Relaxed structures from a DFT study of Al(NEt2)3 adsorbed on bare Cu(111)

They can include metastable forms and reference structures, such as a clean host or a free molecule. Learned potentials proposed many of the starting structures, and made any amorphous part.

A slab (Cu108), relaxed in vdW-DF2 with the first 54 atoms held:
108
Lattice="13.7917 0 0 -6.8958 11.9439 0 0 0 31.629" pbc="T T F"
Cu 3.065 0 5.271
Cu 7.662 0 5.271
Cu 12.259 0 5.271
Cu 0.766 1.327 5.271
Cu 5.363 1.327 5.271
Cu 9.961 1.327 5.271
Cu -1.533 2.655 5.271
Cu 3.065 2.655 5.271
Cu 7.662 2.655 5.271
Cu 0.767 3.981 5.271
Cu 5.363 3.981 5.271
Cu 9.961 3.981 5.271
Cu -1.533 5.308 5.271
Cu 3.065 5.308 5.271
Cu 7.662 5.308 5.271
Cu -3.831 6.636 5.271
Cu 0.766 6.636 5.271
Cu 5.363 6.636 5.271
Cu -1.533 7.963 5.271
Cu 3.065 7.963 5.271
Cu 7.662 7.963 5.271
Cu -3.831 9.289 5.271
Cu 0.767 9.289 5.271
Cu 5.363 9.289 5.271
Cu -6.13 10.617 5.271
Cu -1.533 10.617 5.271
Cu 3.065 10.617 5.271
Cu 1.533 0 7.439
Cu 6.13 0 7.439
Cu 10.726 0 7.439
Cu -0.766 1.327 7.439
Cu 3.831 1.327 7.439
Cu 8.428 1.327 7.439
Cu 1.533 2.655 7.439
Cu 6.13 2.655 7.439
Cu 10.726 2.655 7.439
Cu -0.766 3.981 7.439
Cu 3.831 3.981 7.439
Cu 8.428 3.981 7.439
Cu -3.065 5.308 7.439
Cu 1.533 5.308 7.439
Cu 6.13 5.308 7.439
Cu -0.767 6.636 7.439
Cu 3.831 6.636 7.439
Cu 8.428 6.636 7.439
Cu -3.065 7.963 7.439
Cu 1.533 7.963 7.439
Cu 6.13 7.963 7.439
Cu -5.363 9.289 7.439
Cu -0.767 9.289 7.439
Cu 3.831 9.289 7.439
Cu -3.065 10.617 7.439
Cu 1.533 10.617 7.439
Cu 6.13 10.617 7.439
Cu 2.283 1.301 9.59
Cu 6.88 1.3 9.59
Cu 11.477 1.3 9.59
Cu -0.016 2.628 9.59
Cu 4.581 2.628 9.59
Cu 9.178 2.627 9.59
Cu 2.283 3.955 9.59
Cu 6.88 3.954 9.59
Cu 11.477 3.954 9.59
Cu -0.016 5.281 9.589
Cu 4.582 5.282 9.59
Cu 9.178 5.281 9.589
Cu -2.315 6.608 9.588
Cu 2.284 6.609 9.59
Cu 6.88 6.608 9.59
Cu -0.015 7.936 9.588
Cu 4.582 7.936 9.59
Cu 9.178 7.936 9.589
Cu -2.315 9.264 9.588
Cu 2.284 9.263 9.59
Cu 6.88 9.263 9.59
Cu -4.614 10.591 9.59
Cu -0.016 10.59 9.588
Cu 4.582 10.59 9.59
Cu -2.315 11.918 9.59
Cu 2.283 11.917 9.59
Cu 6.88 11.918 9.59
Cu 0.743 1.288 11.75
Cu 5.34 1.288 11.749
Cu 9.937 1.287 11.749
Cu 7.639 2.614 11.75
Cu 12.236 2.614 11.749
Cu 0.743 3.942 11.749
Cu 9.937 3.941 11.749
Cu -1.556 5.269 11.746
Cu 3.042 5.269 11.749
Cu 7.639 5.268 11.749
Cu 0.742 6.596 11.746
Cu 5.34 6.596 11.75
Cu 9.937 6.596 11.746
Cu -1.556 7.923 11.749
Cu 3.042 7.923 11.749
Cu 7.638 7.923 11.749
Cu 0.743 9.25 11.746
Cu -3.855 9.25 11.746
Cu 5.34 9.25 11.75
Cu -1.556 10.577 11.747
Cu 3.042 10.577 11.749
Cu 7.638 10.578 11.749
Cu -3.855 11.905 11.749
Cu 0.743 11.904 11.748
Cu 5.34 11.904 11.749
Cu 3.041 2.615 11.75
Cu 5.34 3.942 11.75
